Relaxed surfaces of ScSbNi (F-43m)

Miller indices refer to the conventional cell with roughly a = 6.1 Å. A slab's termination, or an adsorbate's site, needn't be the most stable one. Unless it was free, the lattice is the bulk crystal's, which may come from another functional.

A (100) slab (6 Ni, 6 Sb and 6 Sc atoms), relaxed in RPBE:
18
Lattice="6.1724 0 0 0 6.1724 0 0 0 24.1586" pbc="T T F"
Ni 1.543 4.629 7.796
Sb 3.134 0.048 8.92
Sb 6.124 3.039 8.92
Sc 6.159 0.014 9.053
Sc 3.1 3.072 9.053
Ni 1.543 1.543 10.561
Ni 4.629 4.629 10.563
Sc 3.072 0 12.079
Sb 6.164 0 12.079
Sc 0.014 3.086 12.079
Sb 3.094 3.086 12.079
Ni 4.629 1.543 13.595
Ni 1.543 4.629 13.598
Sc 3.1 3.101 15.105
Sc 6.159 6.158 15.105
Sb 6.124 3.134 15.239
Sb 3.134 6.125 15.239
Ni 1.543 1.543 16.362

A (100) slab with H added as an adsorbate (1 H, 6 Ni, 6 Sb and 6 Sc atoms), relaxed in RPBE with the first 11 atoms held:
19
Lattice="6.1724 0 0 0 6.1724 0 0 0 24.1586" pbc="T T F"
Ni 1.543 4.629 6.546
Sb 3.134 0.048 7.67
Sb 6.124 3.039 7.67
Sc 6.159 0.014 7.803
Sc 3.1 3.072 7.803
Ni 1.543 1.543 9.311
Ni 4.629 4.629 9.313
Sc 3.072 0 10.829
Sb 6.164 0 10.829
Sc 0.014 3.086 10.829
Sb 3.094 3.086 10.829
Ni 4.613 1.55 12.347
Ni 1.55 4.612 12.349
Sb 3.061 0.009 13.918
Sb 0.008 3.062 13.918
Sc 3.107 3.108 13.888
Sc 6.07 6.069 13.983
Ni 1.388 1.388 15.201
H 0.354 0.356 15.918

A (110) slab (4 Ni, 4 Sb and 4 Sc atoms), relaxed in RPBE:
12
Lattice="4.3646 0 0 0 6.1724 0 0 0 21.4469" pbc="T T F"
Sb 0 3.11 7.303
Sc 0 0.02 7.558
Ni 2.182 1.572 7.623
Sc 2.182 3.055 9.589
Ni 0 4.635 9.633
Sb 2.182 6.125 9.646
Ni 2.182 1.549 11.814
Sb 0 3.039 11.801
Sc 0 6.141 11.857
Ni 0 4.659 13.824
Sc 2.182 3.106 13.889
Sb 2.182 0.024 14.144

A (110) slab with H added as an adsorbate (1 H, 8 Ni, 8 Sb and 8 Sc atoms, net moment 0.7 μB), relaxed in RPBE with the first 12 atoms held:
25
Lattice="4.3646 6.1724 0 -4.3646 6.1724 0 0 0 21.4469" pbc="T T F"
Sb 0 3.11 6.053
Sb 0 9.282 6.053
Sc 0 0.02 6.308
Sc 0 6.193 6.308
Ni -2.182 7.745 6.373
Ni 2.182 7.745 6.373
Sc -2.182 9.227 8.339
Sc 2.182 9.227 8.339
Ni 0 4.635 8.383
Sb -2.182 6.125 8.396
Sb 2.182 6.125 8.396
Ni 0 10.808 8.383
Sb 0 9.233 10.494
Sb 0.002 3.029 10.6
Sc -0.001 6.128 10.614
Ni -2.169 7.705 10.575
Ni 2.169 7.706 10.576
Sc 0 12.322 10.606
Ni -0.002 4.646 12.594
Sc -2.07 9.209 12.72
Sc 2.074 9.213 12.715
Ni 0 10.742 12.682
Sb -2.2 6.137 12.836
Sb 2.197 6.136 12.834
H -0.008 9.47 13.69
